Relaxed surfaces of YPd2P2 (I4/mmm)

Miller indices refer to the conventional cell with roughly a = 4.1 Å, c = 9.9 Å. A slab's termination, or an adsorbate's site, needn't be the most stable one. Unless it was free, the lattice is the bulk crystal's, which may come from another functional.

A (112) slab (8 P, 8 Pd and 4 Y atoms), relaxed in RPBE:
20
Lattice="5.7828 0 0 0 5.8478 0 0 0 23.9906" pbc="T T F"
P 3.431 0 7.541
Pd 1.591 1.396 8.34
Pd 1.591 4.452 8.34
Y 4.319 2.924 8.39
P 5.324 0 8.675
P 1.812 2.924 10.115
Pd 5.666 1.445 10.711
Pd 5.666 4.403 10.711
Y 2.83 0 10.813
P 3.742 2.924 11.28
P 0.432 0 12.71
Y 1.344 2.924 13.177
Pd 4.29 1.479 13.28
Pd 4.29 4.369 13.28
P 2.362 0 13.875
P 4.633 2.924 15.316
Y 5.638 0 15.6
Pd 2.583 1.528 15.65
Pd 2.583 4.32 15.65
P 0.742 2.924 16.449

A (112) slab with CO added as an adsorbate (1 C, 1 O, 16 P, 16 Pd and 8 Y atoms), relaxed in RPBE with the first 20 atoms held:
42
Lattice="5.7828 5.8478 0 -5.7828 5.8478 0 0 0 23.9906" pbc="T T F"
P -2.352 5.848 6.291
P 3.431 5.848 6.291
Y -1.464 2.924 7.14
Pd -4.192 4.452 7.09
Pd 1.591 4.452 7.09
Pd -4.192 7.244 7.09
Pd 1.591 7.244 7.09
Y -1.464 8.772 7.14
P -0.459 5.848 7.425
P 5.324 5.848 7.425
P 1.812 2.924 8.865
P 1.812 8.772 8.865
Pd -0.117 1.445 9.461
Pd -0.117 4.403 9.461
Pd -0.117 7.293 9.461
Pd -0.117 10.251 9.461
Y -2.953 5.848 9.563
Y 2.83 5.848 9.563
P -2.041 2.924 10.03
P -2.041 8.772 10.03
P -5.348 5.848 11.385
P 0.455 5.848 11.469
Y 1.37 2.877 11.936
Y 1.37 8.818 11.936
Pd 4.313 4.385 12.027
Pd 4.313 7.311 12.027
Pd -1.492 4.368 12.068
Pd -1.492 7.328 12.068
P -3.445 5.848 12.573
P 2.38 5.848 12.665
P -1.04 2.93 14.045
P -1.039 8.766 14.046
Pd 2.659 4.169 14.314
Y -5.754 5.847 14.303
Pd 2.66 7.526 14.314
Y -0.022 5.848 14.381
Pd -2.948 4.473 14.738
Pd -2.948 7.222 14.738
P 0.833 2.908 15.212
P 0.833 8.788 15.212
C -2.528 5.847 16.21
O -2.298 5.848 17.366

A (112) slab with CO added as an adsorbate (1 C, 1 O, 16 P, 16 Pd and 8 Y atoms), relaxed in RPBE with the first 20 atoms held:
42
Lattice="5.7828 5.8478 0 -5.7828 5.8478 0 0 0 23.9906" pbc="T T F"
P -2.352 5.848 6.291
P 3.431 5.848 6.291
Y -1.464 2.924 7.14
Pd -4.192 4.452 7.09
Pd 1.591 4.452 7.09
Pd -4.192 7.244 7.09
Pd 1.591 7.244 7.09
Y -1.464 8.772 7.14
P -0.459 5.848 7.425
P 5.324 5.848 7.425
P 1.812 2.924 8.865
P 1.812 8.772 8.865
Pd -0.117 1.445 9.461
Pd -0.117 4.403 9.461
Pd -0.117 7.293 9.461
Pd -0.117 10.251 9.461
Y -2.953 5.848 9.563
Y 2.83 5.848 9.563
P -2.041 2.924 10.03
P -2.041 8.772 10.03
P -5.345 5.839 11.42
P 0.427 5.834 11.464
Y 1.354 2.929 11.929
Pd -1.452 1.471 12.017
Pd 4.262 4.39 12.005
Pd -1.479 7.317 12.025
Y 1.355 8.827 11.969
Pd -1.528 4.353 12.111
P -3.439 5.793 12.608
P 2.359 5.881 12.63
P -1.064 2.881 14.039
P -1.122 8.788 14.01
Pd 2.64 7.496 14.338
Y -0.051 11.637 14.322
Pd 2.617 4.312 14.364
Y -0.086 5.911 14.366
Pd -3.18 7.371 14.365
Pd -2.938 4.5 14.821
P 0.795 2.943 15.201
P 0.762 8.763 15.17
C -2.536 5.216 16.557
O -2.43 5.509 17.675

A (112) slab (16 P, 16 Pd and 8 Y atoms), relaxed in RPBE with the first 20 atoms held:
40
Lattice="5.7828 5.8478 0 -5.7828 5.8478 0 0 0 23.9906" pbc="T T F"
P -2.352 5.848 6.291
P 3.431 5.848 6.291
Y -1.464 2.924 7.14
Pd -4.192 4.452 7.09
Pd 1.591 4.452 7.09
Pd -4.192 7.244 7.09
Pd 1.591 7.244 7.09
Y -1.464 8.772 7.14
P -0.459 5.848 7.425
P 5.324 5.848 7.425
P 1.812 2.924 8.865
P 1.812 8.772 8.865
Pd -0.117 1.445 9.461
Pd -0.117 4.403 9.461
Pd -0.117 7.293 9.461
Pd -0.117 10.251 9.461
Y -2.953 5.848 9.563
Y 2.83 5.848 9.563
P -2.041 2.924 10.03
P -2.041 8.772 10.03
P -5.353 5.848 11.458
P 0.431 5.848 11.459
Y 1.348 2.924 11.926
Y 1.348 8.772 11.926
Pd -1.487 4.365 12.032
Pd 4.291 4.367 12.03
Pd -1.487 7.331 12.032
Pd 4.291 7.328 12.03
P -3.421 5.848 12.618
P 2.36 5.848 12.622
P -1.15 2.925 14.07
P -1.15 8.77 14.07
Y 5.64 5.847 14.35
Pd -3.196 4.323 14.397
Pd 2.587 4.322 14.401
Y -0.142 5.848 14.35
Pd -3.196 7.372 14.397
Pd 2.587 7.373 14.401
P 0.747 2.923 15.196
P 0.747 8.773 15.197
